Relaxed structures: F-43m AlP(111)B on P21 Te2O5(100)

8 cells of AlP(111)B on 3 of Te2O5(100), with [10-1] along [001]; the film is strained by +4.9% and +2.3% in the plane and −1.5% along its normal. The learned potential PET-MAD placed the film on the substrate, for up to three pairs of terminations. DFT then relaxed up to 6 Å on each side of the interface, with the rest of the substrate held and the rest of the film rigid, and the same atoms of each slab alone.

The interface (56 Al, 120 O, 56 P and 48 Te atoms), relaxed in r2SCAN+rVV10:
280
Lattice="0 7.9026 0 -14.0423 0 0 0 0 56" pbc="T T F"
O -12.338 5.208 7.308
O -7.658 5.208 7.308
O -2.977 5.208 7.308
O -13.115 2.917 8.5
O -8.434 2.917 8.5
O -3.753 2.917 8.5
Te -12.245 4.562 8.967
Te -7.564 4.562 8.967
Te -2.884 4.562 8.967
Te -13.951 1.402 9.521
Te -9.271 1.402 9.521
Te -4.59 1.402 9.521
O -11.213 6.149 9.524
O -6.532 6.149 9.524
O -1.852 6.149 9.524
O -12.262 0.601 9.688
O -7.582 0.601 9.688
O -2.901 0.601 9.688
O -10.952 3.527 9.99
O -6.271 3.527 9.99
O -1.591 3.527 9.99
O -13.393 5.089 10.429
O -8.712 5.089 10.429
O -4.031 5.089 10.429
O -9.945 0.105 11.062
O -5.264 0.105 11.062
O -0.583 0.105 11.062
O -13.556 2.457 11.103
O -8.875 2.457 11.103
O -4.194 2.457 11.103
Te -11.617 7.148 11.106
Te -6.937 7.148 11.106
Te -2.256 7.148 11.106
Te -9.877 3.996 11.621
Te -5.196 3.996 11.621
Te -0.515 3.996 11.621
O -10.739 5.565 12.132
O -6.058 5.565 12.132
O -1.377 5.565 12.132
O -10.989 2.798 12.661
O -6.308 2.798 12.661
O -1.627 2.798 12.661
O -13.309 4.26 13.054
O -8.628 4.26 13.054
O -3.948 4.26 13.054
O -13.058 1.481 13.695
O -8.377 1.481 13.695
O -3.696 1.481 13.695
Te -12.207 3.074 14.133
Te -7.526 3.074 14.133
Te -2.845 3.074 14.133
O -11.264 4.661 14.635
O -6.583 4.661 14.635
O -1.902 4.661 14.635
Te -14.033 7.883 14.719
Te -9.352 7.883 14.719
Te -4.672 7.883 14.719
O -12.39 6.994 14.804
O -7.709 6.994 14.804
O -3.029 6.994 14.804
O -10.978 2.071 15.275
O -6.297 2.071 15.275
O -1.616 2.071 15.275
O -13.318 3.552 15.664
O -8.637 3.552 15.664
O -3.957 3.552 15.664
O -10.05 6.532 16.135
O -5.369 6.532 16.135
O -0.688 6.532 16.135
Te -11.693 5.642 16.22
Te -7.012 5.642 16.22
Te -2.331 5.642 16.22
O -13.604 0.962 16.304
O -8.923 0.962 16.304
O -4.242 0.962 16.304
Te -9.866 2.549 16.806
Te -5.185 2.549 16.806
Te -0.505 2.549 16.806
O -10.717 4.142 17.244
O -6.036 4.142 17.244
O -1.356 4.142 17.244
O -10.992 1.407 17.871
O -6.311 1.407 17.871
O -1.63 1.407 17.871
O -13.332 2.811 18.252
O -8.651 2.811 18.252
O -3.97 2.811 18.252
O -13.058 0.075 18.878
O -8.377 0.075 18.878
O -3.696 0.075 18.878
Te -12.207 1.668 19.317
Te -7.526 1.668 19.317
Te -2.845 1.668 19.317
O -11.264 3.255 19.818
O -6.583 3.255 19.818
O -1.902 3.255 19.818
Te -14.033 6.478 19.902
Te -9.352 6.478 19.902
Te -4.672 6.478 19.902
O -12.39 5.588 19.987
O -7.709 5.588 19.987
O -3.029 5.588 19.987
O -10.978 0.666 20.458
O -6.297 0.666 20.458
O -1.616 0.666 20.458
O -13.318 2.146 20.847
O -8.637 2.146 20.847
O -3.957 2.146 20.847
O -10.05 5.126 21.318
O -5.369 5.126 21.318
O -0.688 5.126 21.318
Te -11.693 4.237 21.404
Te -7.012 4.237 21.404
Te -2.331 4.237 21.404
O -13.604 7.459 21.488
O -8.923 7.459 21.488
O -4.242 7.459 21.488
Te -9.866 1.143 21.989
Te -5.185 1.143 21.989
Te -0.505 1.143 21.989
O -10.717 2.736 22.428
O -6.036 2.736 22.428
O -1.356 2.736 22.428
O -10.984 0.011 23.097
O -6.249 7.848 23.05
O -1.634 0.037 23.152
O -8.61 1.331 23.378
O -3.938 1.475 23.4
O -13.349 1.463 23.469
O -8.249 6.434 24.096
O -13.179 6.746 24.107
O -3.716 6.691 24.186
Te -7.485 0.207 24.493
Te -12.175 0.361 24.544
Te -2.851 0.453 24.585
O -8.44 3.803 24.813
O -3.446 4.067 24.784
O -12.774 4.239 24.914
Te -4.89 5.35 24.933
O -6.647 1.891 24.973
Te -0.265 5.327 25.001
O -11.327 2.016 25.062
Te -9.64 5.237 25.064
O -1.753 1.95 25.176
O -6.142 7.237 25.648
O -1.765 7.2 25.769
O -11.057 7.3 25.765
O -8.608 0.647 25.943
O -3.918 1.081 26.017
O -13.13 0.668 26.318
Te -7.748 2.636 26.359
Te -2.718 3.119 26.399
O -1.11 4.095 26.431
Te -12.135 3.107 26.485
O -6.243 3.887 26.512
O -10.584 4.141 26.568
O -8.628 5.668 26.678
O -13.706 6.085 26.73
O -4.385 5.571 26.78
Al -11.662 0.015 27.353
Te -0.745 7.543 27.422
Te -5.327 0.034 27.519
O -6.565 1.426 27.679
O -11.039 1.643 27.812
Al -5.695 4.878 27.81
O -6.577 6.406 28.1
Te -8.683 6.974 28.066
O -1.827 1.939 28.251
O -10.69 6.734 28.299
O -1.94 6.227 28.397
Al -11.413 2.033 29.517
P -12.481 4.108 29.588
P -12.757 0.031 29.77
P -1.891 2.144 29.856
P -5.419 4.08 30.009
Al -11.253 6.078 30.007
P -1.95 6.087 30.047
P -5.415 0.208 30.241
P -8.818 5.962 30.32
Al -0.565 4.095 30.577
Al -4.14 2.149 30.729
Al -0.794 0.186 30.825
Al -4.253 6.085 30.829
P -9.386 2.027 30.886
Al -7.688 3.953 30.92
Al -7.708 0.13 31.051
P -10.58 2.095 32.908
P -10.974 6.06 32.907
P -0.415 4.096 33.001
P -0.432 0.141 33.144
P -3.92 2.148 33.1
P -7.407 4.095 33.226
P -3.881 6.053 33.154
P -7.416 0.081 33.331
Al -13.262 2.135 33.734
Al -2.691 4.076 33.846
Al -9.753 4.183 33.83
Al -13.207 6.045 33.801
Al -9.769 0.02 33.852
Al -2.746 0.168 33.853
Al -6.227 2.103 33.876
Al -6.173 6.034 33.879
P -9.725 0.135 36.212
P -2.704 0.135 36.212
P -13.236 2.11 36.212
P -6.215 2.11 36.212
P -9.725 4.086 36.212
P -2.704 4.086 36.212
P -13.236 6.062 36.212
P -6.215 6.062 36.212
Al -12.054 0.135 36.947
Al -5.033 0.135 36.947
Al -8.543 2.11 36.947
Al -1.522 2.11 36.947
Al -12.054 4.086 36.947
Al -5.033 4.086 36.947
Al -8.543 6.062 36.947
Al -1.522 6.062 36.947
P -12.065 0.135 39.318
P -5.044 0.135 39.318
P -8.555 2.11 39.318
P -1.534 2.11 39.318
P -12.065 4.086 39.318
P -5.044 4.086 39.318
P -8.555 6.062 39.318
P -1.534 6.062 39.318
Al -7.373 0.135 40.053
Al -0.352 0.135 40.053
Al -10.884 2.11 40.053
Al -3.862 2.11 40.053
Al -7.373 4.086 40.053
Al -0.352 4.086 40.053
Al -10.884 6.062 40.053
Al -3.862 6.062 40.053
P -7.385 0.135 42.424
P -0.364 0.135 42.424
P -10.895 2.11 42.424
P -3.874 2.11 42.424
P -7.385 4.086 42.424
P -0.364 4.086 42.424
P -10.895 6.062 42.424
P -3.874 6.062 42.424
Al -9.713 0.135 43.159
Al -2.692 0.135 43.159
Al -13.224 2.11 43.159
Al -6.203 2.11 43.159
Al -9.713 4.086 43.159
Al -2.692 4.086 43.159
Al -13.224 6.062 43.159
Al -6.203 6.062 43.159
P -9.704 0.129 45.532
P -2.682 0.141 45.532
P -13.209 2.11 45.516
P -6.184 2.108 45.531
P -9.703 4.092 45.532
P -2.683 4.08 45.532
P -13.205 6.059 45.531
P -6.188 6.061 45.516
Al -8.515 2.111 46.204
Al -1.494 6.062 46.204
Al -12.025 0.131 46.305
Al -5.003 0.136 46.308
Al -1.494 2.111 46.307
Al -12.025 4.087 46.308
Al -5.004 4.082 46.305
Al -8.515 6.062 46.307
P -8.497 2.112 48.635
P -1.476 6.063 48.635
Al -7.226 0.001 48.738
P -4.924 0.269 48.69
Al -0.204 0.268 48.734
Al -10.992 2.108 48.743
P -1.594 2.11 48.692
P -4.923 3.948 48.687
Al -0.205 3.953 48.738
P -11.945 4.221 48.69
Al -7.226 4.219 48.734
P -8.615 6.061 48.692
Al -3.971 6.06 48.743
P -11.944 7.899 48.687

The strained slab of F-43m AlP(111)B alone (56 Al and 56 P atoms), relaxed in r2SCAN+rVV10:
112
Lattice="0 7.9026 0 -14.0423 0 0 0 0 33.6" pbc="T T F"
Al -13.514 2.105 6.991
Al -6.492 2.106 6.99
P -8.762 6.055 7.618
P -1.741 6.056 7.62
P -12.374 0.214 7.77
P -5.353 0.215 7.771
P -8.673 2.104 7.828
P -1.653 2.105 7.827
P -12.373 3.995 7.772
P -5.352 3.995 7.772
Al -10.993 6.055 8.385
Al -3.972 6.056 8.387
Al -7.691 0.002 8.65
Al -11.092 2.104 8.596
Al -4.07 2.105 8.597
Al -0.671 0.004 8.65
Al -7.692 4.206 8.651
Al -0.671 4.206 8.651
P -11.136 6.055 10.812
P -4.115 6.055 10.814
P -7.592 0.116 10.995
P -0.571 0.117 10.995
P -11.062 2.103 10.95
P -4.041 2.103 10.95
P -7.594 4.09 10.996
P -0.572 4.09 10.996
Al -9.918 0.097 11.662
Al -2.897 0.098 11.663
Al -13.42 2.103 11.664
Al -6.399 2.103 11.664
Al -9.919 4.109 11.663
Al -2.897 4.109 11.663
Al -13.417 6.055 11.675
Al -6.396 6.054 11.675
P -9.898 0.124 14.039
P -2.877 0.124 14.039
P -13.409 2.099 14.039
P -6.388 2.099 14.039
P -9.898 4.075 14.039
P -2.877 4.075 14.039
P -13.409 6.051 14.039
P -6.388 6.051 14.039
Al -12.227 0.124 14.774
Al -5.206 0.124 14.774
Al -8.716 2.099 14.774
Al -1.695 2.099 14.774
Al -12.227 4.075 14.774
Al -5.206 4.075 14.774
Al -8.716 6.051 14.774
Al -1.695 6.051 14.774
P -12.239 0.124 17.145
P -5.217 0.124 17.145
P -8.728 2.099 17.145
P -1.707 2.099 17.145
P -12.239 4.075 17.145
P -5.217 4.075 17.145
P -8.728 6.051 17.145
P -1.707 6.051 17.145
Al -7.546 0.124 17.88
Al -0.525 0.124 17.88
Al -11.057 2.099 17.88
Al -4.035 2.099 17.88
Al -7.546 4.075 17.88
Al -0.525 4.075 17.88
Al -11.057 6.051 17.88
Al -4.035 6.051 17.88
P -7.558 0.124 20.251
P -0.537 0.124 20.251
P -11.068 2.099 20.251
P -4.047 2.099 20.251
P -7.558 4.075 20.251
P -0.537 4.075 20.251
P -11.068 6.051 20.251
P -4.047 6.051 20.251
Al -9.886 0.124 20.986
Al -2.865 0.124 20.986
Al -13.397 2.099 20.986
Al -6.376 2.099 20.986
Al -9.886 4.075 20.986
Al -2.865 4.075 20.986
Al -13.397 6.051 20.986
Al -6.376 6.051 20.986
P -13.382 2.099 23.343
P -6.361 6.051 23.343
P -9.877 0.118 23.359
P -2.855 0.13 23.359
P -6.357 2.097 23.358
P -9.876 4.081 23.359
P -2.856 4.069 23.359
P -13.378 6.048 23.358
Al -8.688 2.1 24.031
Al -1.667 6.051 24.031
Al -12.198 0.12 24.132
Al -5.176 0.125 24.135
Al -1.667 2.1 24.134
Al -12.198 4.076 24.135
Al -5.177 4.072 24.132
Al -8.688 6.051 24.134
P -5.097 0.259 26.517
P -8.67 2.101 26.462
P -1.767 2.099 26.519
P -5.096 3.937 26.514
P -12.118 4.21 26.517
P -8.788 6.051 26.519
P -1.649 6.053 26.462
P -12.117 7.888 26.514
Al -0.377 0.257 26.561
Al -11.165 2.098 26.57
Al -0.378 3.942 26.565
Al -7.399 4.208 26.561
Al -4.144 6.049 26.57
Al -7.399 7.893 26.565

The interface (56 Al, 120 O, 56 P and 48 Te atoms), relaxed in r2SCAN+rVV10:
280
Lattice="0 7.9026 0 -14.0423 0 0 0 0 56" pbc="T T F"
O -11.747 4.751 7.014
O -7.066 4.751 7.014
O -2.385 4.751 7.014
O -13.232 2.86 8.276
O -8.551 2.86 8.276
O -3.87 2.86 8.276
Te -12.197 4.409 8.704
Te -7.516 4.409 8.704
Te -2.836 4.409 8.704
O -11.296 6.081 9.247
O -6.616 6.081 9.247
O -1.935 6.081 9.247
Te -9.422 1.364 9.31
Te -4.742 1.364 9.31
Te -0.061 1.364 9.31
O -12.449 0.471 9.415
O -7.768 0.471 9.415
O -3.087 0.471 9.415
O -11.009 3.404 9.84
O -6.329 3.404 9.84
O -1.648 3.404 9.84
O -13.425 5 10.121
O -8.745 5 10.121
O -4.064 5 10.121
O -10.131 0.094 10.839
O -5.451 0.094 10.839
O -0.77 0.094 10.839
Te -11.758 7.048 10.837
Te -7.077 7.048 10.837
Te -2.396 7.048 10.837
O -13.584 2.379 10.887
O -8.903 2.379 10.887
O -4.222 2.379 10.887
Te -9.872 3.946 11.397
Te -5.192 3.946 11.397
Te -0.511 3.946 11.397
O -10.744 5.524 11.858
O -6.063 5.524 11.858
O -1.383 5.524 11.858
O -10.964 2.778 12.484
O -6.283 2.778 12.484
O -1.602 2.778 12.484
O -13.286 4.254 12.805
O -8.606 4.254 12.805
O -3.925 4.254 12.805
O -13.058 1.481 13.483
O -8.377 1.481 13.483
O -3.696 1.481 13.483
Te -12.207 3.074 13.922
Te -7.526 3.074 13.922
Te -2.845 3.074 13.922
O -11.264 4.661 14.423
O -6.583 4.661 14.423
O -1.902 4.661 14.423
Te -14.033 7.883 14.507
Te -9.352 7.883 14.507
Te -4.672 7.883 14.507
O -12.39 6.994 14.592
O -7.709 6.994 14.592
O -3.029 6.994 14.592
O -10.978 2.071 15.063
O -6.297 2.071 15.063
O -1.616 2.071 15.063
O -13.318 3.552 15.452
O -8.637 3.552 15.452
O -3.957 3.552 15.452
O -10.05 6.532 15.923
O -5.369 6.532 15.923
O -0.688 6.532 15.923
Te -11.693 5.642 16.009
Te -7.012 5.642 16.009
Te -2.331 5.642 16.009
O -13.604 0.962 16.092
O -8.923 0.962 16.092
O -4.242 0.962 16.092
Te -9.866 2.549 16.594
Te -5.185 2.549 16.594
Te -0.505 2.549 16.594
O -10.717 4.142 17.033
O -6.036 4.142 17.033
O -1.356 4.142 17.033
O -10.992 1.407 17.659
O -6.311 1.407 17.659
O -1.63 1.407 17.659
O -13.332 2.811 18.04
O -8.651 2.811 18.04
O -3.97 2.811 18.04
O -13.058 0.075 18.666
O -8.377 0.075 18.666
O -3.696 0.075 18.666
Te -12.207 1.668 19.105
Te -7.526 1.668 19.105
Te -2.845 1.668 19.105
O -11.264 3.255 19.607
O -6.583 3.255 19.607
O -1.902 3.255 19.607
Te -14.033 6.478 19.69
Te -9.352 6.478 19.69
Te -4.672 6.478 19.69
O -12.39 5.588 19.776
O -7.709 5.588 19.776
O -3.029 5.588 19.776
O -10.978 0.666 20.247
O -6.297 0.666 20.247
O -1.616 0.666 20.247
O -13.318 2.146 20.636
O -8.637 2.146 20.636
O -3.957 2.146 20.636
O -10.05 5.126 21.106
O -5.369 5.126 21.106
O -0.688 5.126 21.106
Te -11.693 4.237 21.192
Te -7.012 4.237 21.192
Te -2.331 4.237 21.192
O -13.604 7.459 21.276
O -8.923 7.459 21.276
O -4.242 7.459 21.276
Te -9.866 1.143 21.777
Te -5.185 1.143 21.777
Te -0.505 1.143 21.777
O -10.717 2.736 22.216
O -6.036 2.736 22.216
O -1.356 2.736 22.216
O -11.013 0.008 22.846
O -1.655 7.867 22.779
O -6.292 0.009 22.881
O -3.96 1.406 23.236
O -13.37 1.413 23.26
O -8.655 1.389 23.27
O -3.763 6.505 23.744
O -13.106 6.563 23.664
O -8.393 6.622 23.838
Te -2.872 0.165 24.233
Te -12.274 0.207 24.28
Te -7.483 0.261 24.359
O -12.339 4.114 24.371
Te -13.998 4.976 24.529
Te -9.268 5.063 24.726
O -6.605 1.881 24.836
O -7.562 4.28 24.817
O -1.797 1.615 24.863
O -11.319 1.73 24.913
O -2.916 3.991 24.919
Te -4.536 4.939 24.859
O -1.689 6.931 25.267
O -11.037 7.01 25.353
O -6.316 7.139 25.526
O -13.402 0.433 25.842
O -3.958 0.688 25.805
O -8.712 0.681 25.925
O -9.877 3.539 26.011
O -0.463 3.521 25.97
Te -11.707 3.141 26.182
O -13.544 5.776 26.231
Te -7.045 2.987 26.336
Te -2.095 2.728 26.391
O -5.328 3.7 26.35
O -4.045 5.927 26.393
O -8.992 5.932 26.457
Te -0.632 7.242 26.89
Te -9.986 7.533 26.899
Te -4.981 7.557 27.06
O -6.291 1.323 27.389
O -0.794 1.429 27.508
O -11.596 1.711 27.546
Al -13.206 1.532 28.285
O -3.352 0.707 28.355
O -13.129 7.617 28.571
O -8.969 1.018 28.758
Al -7.173 1.122 28.885
P -10.057 5.03 29.823
P -3.066 4.957 29.847
P -3.156 0.925 29.962
P -13.487 2.941 30.122
P -13.454 7.065 30.167
P -6.571 7.105 30.214
P -9.775 1.059 30.26
P -6.612 2.962 30.268
Al -0.81 4.958 30.64
Al -4.195 3.036 30.731
Al -7.862 5.036 30.745
Al -11.115 3.114 30.761
Al -4.183 6.838 30.85
Al -11.064 6.889 30.848
Al -0.789 1.053 30.898
Al -7.625 1.067 31.438
P -0.625 5.012 33.091
P -11.165 3.015 33.173
P -4.145 3.002 33.161
P -7.685 5.01 33.165
P -4.157 6.938 33.233
P -11.173 6.992 33.225
P -0.702 1.042 33.258
P -7.655 1.049 33.666
Al -1.845 3.057 33.948
Al -12.37 4.993 33.938
Al -5.258 1.038 34.003
Al -12.378 1.062 33.952
Al -8.885 3.088 34.001
Al -5.355 4.966 33.952
Al -8.877 6.919 34.011
Al -1.841 6.933 33.961
P -12.386 1.043 36.348
P -5.364 1.043 36.348
P -8.875 3.018 36.348
P -1.854 3.018 36.348
P -12.386 4.994 36.348
P -5.364 4.994 36.348
P -8.875 6.97 36.348
P -1.854 6.97 36.348
Al -10.057 1.043 37.083
Al -3.036 1.043 37.083
Al -13.567 3.018 37.083
Al -6.546 3.018 37.083
Al -10.057 4.994 37.083
Al -3.036 4.994 37.083
Al -13.567 6.97 37.083
Al -6.546 6.97 37.083
P -10.045 1.043 39.454
P -3.024 1.043 39.454
P -13.556 3.018 39.454
P -6.535 3.018 39.454
P -10.045 4.994 39.454
P -3.024 4.994 39.454
P -13.556 6.97 39.454
P -6.535 6.97 39.454
Al -7.716 1.043 40.189
Al -0.695 1.043 40.189
Al -11.227 3.018 40.189
Al -4.206 3.018 40.189
Al -7.716 4.994 40.189
Al -0.695 4.994 40.189
Al -11.227 6.97 40.189
Al -4.206 6.97 40.189
P -7.705 1.043 42.56
P -0.684 1.043 42.56
P -11.215 3.018 42.56
P -4.194 3.018 42.56
P -7.705 4.994 42.56
P -0.684 4.994 42.56
P -11.215 6.97 42.56
P -4.194 6.97 42.56
Al -12.397 1.043 43.294
Al -5.376 1.043 43.294
Al -8.887 3.018 43.294
Al -1.866 3.018 43.294
Al -12.397 4.994 43.294
Al -5.376 4.994 43.294
Al -8.887 6.97 43.294
Al -1.866 6.97 43.294
P -12.416 1.04 45.667
P -5.391 1.043 45.652
P -8.897 3.025 45.668
P -1.875 3.012 45.668
P -12.412 4.994 45.652
P -5.395 4.992 45.667
P -8.896 6.964 45.668
P -1.876 6.976 45.668
Al -10.085 1.043 46.34
Al -3.064 4.995 46.34
Al -3.064 1.043 46.442
Al -13.596 3.015 46.441
Al -6.576 3.02 46.444
Al -10.085 4.994 46.442
Al -13.597 6.971 46.444
Al -6.575 6.966 46.441
P -10.103 1.045 48.771
P -2.964 1.043 48.828
P -13.678 2.88 48.822
P -6.655 3.153 48.825
P -9.985 4.994 48.828
P -3.082 4.996 48.771
P -6.657 6.832 48.822
P -13.676 7.104 48.825
Al -7.608 1.041 48.879
Al -4.353 2.885 48.873
Al -11.374 3.152 48.87
Al -0.587 4.992 48.879
Al -11.374 6.837 48.873
Al -4.353 7.103 48.87

The interface (56 Al, 120 O, 56 P and 48 Te atoms), relaxed in r2SCAN+rVV10:
280
Lattice="0 7.9026 0 -14.0423 0 0 0 0 57.6" pbc="T T F"
O -12.338 5.208 7.098
O -7.658 5.208 7.098
O -2.977 5.208 7.098
O -13.115 2.917 8.289
O -8.434 2.917 8.289
O -3.753 2.917 8.289
Te -12.245 4.562 8.757
Te -7.564 4.562 8.757
Te -2.884 4.562 8.757
Te -13.951 1.402 9.311
Te -9.271 1.402 9.311
Te -4.59 1.402 9.311
O -11.213 6.149 9.314
O -6.532 6.149 9.314
O -1.852 6.149 9.314
O -12.262 0.601 9.478
O -7.582 0.601 9.478
O -2.901 0.601 9.478
O -10.952 3.527 9.78
O -6.271 3.527 9.78
O -1.591 3.527 9.78
O -13.393 5.089 10.218
O -8.712 5.089 10.218
O -4.031 5.089 10.218
O -9.945 0.105 10.851
O -5.264 0.105 10.851
O -0.583 0.105 10.851
O -13.556 2.457 10.892
O -8.875 2.457 10.892
O -4.194 2.457 10.892
Te -11.617 7.148 10.896
Te -6.937 7.148 10.896
Te -2.256 7.148 10.896
Te -9.877 3.996 11.41
Te -5.196 3.996 11.41
Te -0.515 3.996 11.41
O -10.739 5.565 11.922
O -6.058 5.565 11.922
O -1.377 5.565 11.922
O -10.989 2.798 12.451
O -6.308 2.798 12.451
O -1.627 2.798 12.451
O -13.309 4.26 12.844
O -8.628 4.26 12.844
O -3.948 4.26 12.844
O -13.058 1.481 13.484
O -8.377 1.481 13.484
O -3.696 1.481 13.484
Te -12.207 3.074 13.923
Te -7.526 3.074 13.923
Te -2.845 3.074 13.923
O -11.264 4.661 14.425
O -6.583 4.661 14.425
O -1.902 4.661 14.425
Te -14.033 7.883 14.508
Te -9.352 7.883 14.508
Te -4.672 7.883 14.508
O -12.39 6.994 14.594
O -7.709 6.994 14.594
O -3.029 6.994 14.594
O -10.978 2.071 15.065
O -6.297 2.071 15.065
O -1.616 2.071 15.065
O -13.318 3.552 15.454
O -8.637 3.552 15.454
O -3.957 3.552 15.454
O -10.05 6.532 15.925
O -5.369 6.532 15.925
O -0.688 6.532 15.925
Te -11.693 5.642 16.01
Te -7.012 5.642 16.01
Te -2.331 5.642 16.01
O -13.604 0.962 16.094
O -8.923 0.962 16.094
O -4.242 0.962 16.094
Te -9.866 2.549 16.595
Te -5.185 2.549 16.595
Te -0.505 2.549 16.595
O -10.717 4.142 17.034
O -6.036 4.142 17.034
O -1.356 4.142 17.034
O -10.992 1.407 17.66
O -6.311 1.407 17.66
O -1.63 1.407 17.66
O -13.332 2.811 18.041
O -8.651 2.811 18.041
O -3.97 2.811 18.041
O -13.058 0.075 18.668
O -8.377 0.075 18.668
O -3.696 0.075 18.668
Te -12.207 1.668 19.106
Te -7.526 1.668 19.106
Te -2.845 1.668 19.106
O -11.264 3.255 19.608
O -6.583 3.255 19.608
O -1.902 3.255 19.608
Te -14.033 6.478 19.692
Te -9.352 6.478 19.692
Te -4.672 6.478 19.692
O -12.39 5.588 19.777
O -7.709 5.588 19.777
O -3.029 5.588 19.777
O -10.978 0.666 20.248
O -6.297 0.666 20.248
O -1.616 0.666 20.248
O -13.318 2.146 20.637
O -8.637 2.146 20.637
O -3.957 2.146 20.637
O -10.05 5.126 21.108
O -5.369 5.126 21.108
O -0.688 5.126 21.108
Te -11.693 4.237 21.193
Te -7.012 4.237 21.193
Te -2.331 4.237 21.193
O -13.604 7.459 21.277
O -8.923 7.459 21.277
O -4.242 7.459 21.277
Te -9.866 1.143 21.779
Te -5.185 1.143 21.779
Te -0.505 1.143 21.779
O -10.717 2.736 22.217
O -6.036 2.736 22.217
O -1.356 2.736 22.217
O -6.321 7.86 22.84
O -1.605 7.889 22.844
O -10.968 0.015 22.889
O -13.28 1.445 23.197
O -3.974 1.375 23.247
O -8.665 1.396 23.251
O -3.754 6.54 23.634
O -13.134 6.607 23.747
O -8.434 6.497 23.814
Te -7.578 0.178 24.282
Te -2.87 0.15 24.261
Te -12.236 0.252 24.304
O -3.198 3.997 24.362
Te -4.801 4.988 24.45
O -12.615 4.074 24.628
Te -0.145 5.085 24.582
Te -9.511 4.971 24.838
O -6.561 1.643 24.895
O -1.965 1.697 24.939
O -7.932 3.979 24.945
O -11.287 1.684 25.186
O -1.718 6.937 25.341
O -11.122 6.977 25.403
O -6.431 6.946 25.47
O -13.597 0.688 25.658
O -4.014 0.523 25.83
O -5.376 3.584 25.819
O -8.651 0.618 25.891
Te -2.681 3.04 26.129
O -1.003 3.837 26.067
O -4.226 5.758 26.105
O -10.452 3.881 26.344
O -13.628 5.861 26.304
Te -6.97 2.824 26.429
O -9.007 5.947 26.417
Te -12.127 3.048 26.451
Te -5.16 7.303 26.86
Te -0.451 7.456 26.873
Te -9.95 7.557 26.95
O -5.812 1.373 27.553
O -1.964 1.732 27.732
O -12.706 7.736 27.893
O -11.883 3.009 28.463
P -5.963 4.09 29.099
P -2.971 5.585 29.076
P -2.71 1.575 29.189
P -9.013 1.849 29.194
Al -5.263 1.635 29.282
P -9.194 6.11 29.344
P -12.779 0.097 29.513
O -1.583 6.369 29.523
Al -11.313 2.024 29.778
O -6.031 7.827 29.845
Al -8.143 3.954 29.931
Al -5.065 6.188 30.109
Al -7.866 0.054 30.184
Al -1.142 7.9 30.208
Al -2.646 3.644 30.365
Al -11.237 6.444 30.365
P -4.616 2.137 32.124
P -11.682 2.161 32.236
P -1.244 4.049 32.3
P -8.169 4.079 32.348
P -8.129 0.143 32.512
P -1.179 0.136 32.511
P -4.732 6.105 32.454
P -11.684 6.023 32.558
Al -10.482 0.21 33.132
Al -3.546 0.205 33.118
Al -14.011 2.136 33.099
Al -6.921 2.149 33.096
Al -10.441 4.03 33.137
Al -3.554 4.086 33.146
Al -0.043 6.022 33.111
Al -7.022 6.042 33.168
P -10.494 0.13 35.498
P -3.473 0.13 35.498
P -14.004 2.105 35.498
P -6.983 2.105 35.498
P -10.494 4.081 35.498
P -3.473 4.081 35.498
P -14.004 6.057 35.498
P -6.983 6.057 35.498
Al -12.822 0.13 36.233
Al -5.801 0.13 36.233
Al -9.312 2.105 36.233
Al -2.291 2.105 36.233
Al -12.822 4.081 36.233
Al -5.801 4.081 36.233
Al -9.312 6.057 36.233
Al -2.291 6.057 36.233
P -12.834 0.13 38.604
P -5.813 0.13 38.604
P -9.323 2.105 38.604
P -2.302 2.105 38.604
P -12.834 4.081 38.604
P -5.813 4.081 38.604
P -9.323 6.057 38.604
P -2.302 6.057 38.604
Al -8.142 0.13 39.339
Al -1.121 0.13 39.339
Al -11.652 2.105 39.339
Al -4.631 2.105 39.339
Al -8.142 4.081 39.339
Al -1.121 4.081 39.339
Al -11.652 6.057 39.339
Al -4.631 6.057 39.339
P -8.153 0.13 41.71
P -1.132 0.13 41.71
P -11.664 2.105 41.71
P -4.643 2.105 41.71
P -8.153 4.081 41.71
P -1.132 4.081 41.71
P -11.664 6.057 41.71
P -4.643 6.057 41.71
Al -10.482 0.13 42.445
Al -3.461 0.13 42.445
Al -13.993 2.105 42.445
Al -6.971 2.105 42.445
Al -10.482 4.081 42.445
Al -3.461 4.081 42.445
Al -13.993 6.057 42.445
Al -6.971 6.057 42.445
P -10.494 0.13 44.816
P -3.473 0.13 44.816
P -14.004 2.105 44.816
P -6.983 2.105 44.816
P -10.494 4.081 44.816
P -3.473 4.081 44.816
P -14.004 6.057 44.816
P -6.983 6.057 44.816
Al -9.303 2.104 45.14
Al -2.282 6.056 45.14
Al -2.264 2.106 45.65
Al -9.285 6.057 45.65
Al -5.813 0.106 45.655
Al -12.834 0.153 45.654
Al -12.834 4.057 45.655
Al -5.813 4.104 45.654
P -9.285 2.102 47.352
P -2.264 6.053 47.352
P -5.799 0.08 48.142
P -12.825 0.175 48.143
P -2.246 2.106 48.143
P -12.82 4.032 48.142
P -5.803 4.127 48.143
P -9.267 6.057 48.143
Al -4.613 2.104 48.257
Al -11.634 6.055 48.257
Al -8.346 0.486 48.772
Al -11.177 2.1 48.755
Al -8.354 3.713 48.776
Al -1.325 4.437 48.772
Al -4.156 6.052 48.755
Al -1.333 7.664 48.776
P -9.298 2.098 50.451
P -2.277 6.049 50.451
